Relaxed crystal structures

CuIn3Se5 (P1), relaxed in r2SCAN+rVV10:
{"group": "P1", "cell": {"a": 5.736, "b": 7.06, "c": 7.08, "alpha": 80.2, "beta": 66.19, "gamma": 66.24}, "sites": [["Cu", "1a", 0, 0, 0], ["In", "1a", 0.4312, 0.3665, 0.8015], ["In", "1a", 0.6547, 0.5809, 0.1975], ["In", "1a", 0.8395, 0.8003, 0.5813], ["Se", "1a", 0.0921, 0.2536, 0.1195], ["Se", "1a", 0.2747, 0.4571, 0.484], ["Se", "1a", 0.4509, 0.7052, 0.9007], ["Se", "1a", 0.6509, 0.9188, 0.2889], ["Se", "1a", 0.9229, 0.0933, 0.683]]}

In4Se3S2 (P21/m), relaxed in r2SCAN+rVV10:
{"group": "P2_1/m", "cell": {"a": 9.564, "b": 4.03, "c": 14.225, "beta": 119.68}, "sites": [["In", "2e", 0.1223, 0.75, 0.9411], ["In", "2e", 0.5922, 0.25, 0.1845], ["In", "2e", 0.3268, 0.75, 0.3067], ["In", "2e", -0.0223, 0.25, 0.5942], ["S", "2e", 0.9082, 0.25, 0.8844], ["S", "2e", 0.1177, 0.75, 0.7569], ["Se", "2e", 0.3408, 0.25, -0.0039], ["Se", "2e", 0.6004, 0.75, 0.3072], ["Se", "2e", 0.3055, 0.25, 0.4097]]}

In4Se3S2 (C2/m), relaxed in HSEsol:
{"group": "C2/m", "cell": {"a": 13.247, "b": 3.883, "c": 9.757, "beta": 120.53}, "sites": [["In", "4i", 0.2077, 0, 0.3184], ["In", "4i", 0.4003, 0, 0.1061], ["Se", "2a", 0, 0, 0], ["Se", "4i", 0.1946, 0, 0.7934], ["S", "4i", 0.3856, 0, 0.6116]]}

In4Se3S2 (P21/m), relaxed in HSEsol:
{"group": "P2_1/m", "cell": {"a": 9.484, "b": 4.008, "c": 14.23, "beta": 119.45}, "sites": [["In", "2e", 0.1264, 0.75, 0.9437], ["In", "2e", 0.5895, 0.25, 0.1852], ["In", "2e", 0.3198, 0.75, 0.3033], ["In", "2e", 0.9838, 0.25, 0.5991], ["S", "2e", 0.9119, 0.25, 0.8863], ["S", "2e", 0.1226, 0.75, 0.7609], ["Se", "2e", 0.3429, 0.25, 0.9972], ["Se", "2e", 0.5954, 0.75, 0.3055], ["Se", "2e", 0.3024, 0.25, 0.407]]}

InSbSe (Pnma), relaxed in r2SCAN+rVV10:
{"group": "Pnma", "cell": {"a": 16.911, "b": 4.156, "c": 5.037}, "sites": [["In", "4c", 0.3285, 0.25, 0.1416], ["Se", "4c", 0.3199, 0.75, 0.4748], ["Sb", "4c", 0.4674, 0.25, 0.8355]]}

InSbSe (Pnma), relaxed in HSEsol:
{"group": "Pnma", "cell": {"a": 16.657, "b": 4.132, "c": 5.02}, "sites": [["In", "4c", 0.3284, 0.25, 0.1489], ["Se", "4c", 0.3208, 0.75, 0.4791], ["Sb", "4c", 0.4668, 0.25, 0.8375]]}

BaIn4Se7 (Pmn21), relaxed in r2SCAN+rVV10:
{"group": "Pmn2_1", "cell": {"a": 16.298, "b": 6.844, "c": 6.39}, "sites": [["Ba", "2a", 0, 0.1301, 0], ["In", "4b", 0.1191, 0.6643, 0.3663], ["In", "4b", 0.2485, 0.1834, 0.3778], ["Se", "2a", 0, 0.8841, 0.4856], ["Se", "4b", 0.1052, 0.3043, 0.4721], ["Se", "4b", 0.1078, 0.694, 0.9623], ["Se", "4b", 0.2357, 0.1926, 0.9638]]}

InAsSe (Pnma), relaxed in r2SCAN+rVV10:
{"group": "Pnma", "cell": {"a": 7.496, "b": 3.895, "c": 11.003}, "sites": [["In", "4c", 0.1605, 0.25, 0.0845], ["As", "4c", 0.0074, 0.25, 0.4242], ["Se", "4c", 0.0491, 0.25, 0.8461]]}

InAsSe (Pnma), relaxed in r2SCAN+rVV10:
{"group": "Pnma", "cell": {"a": 15.918, "b": 3.903, "c": 5.119}, "sites": [["In", "4c", 0.3324, 0.25, 0.1494], ["Se", "4c", 0.3261, 0.75, 0.4963], ["As", "4c", 0.4698, 0.25, 0.8673]]}
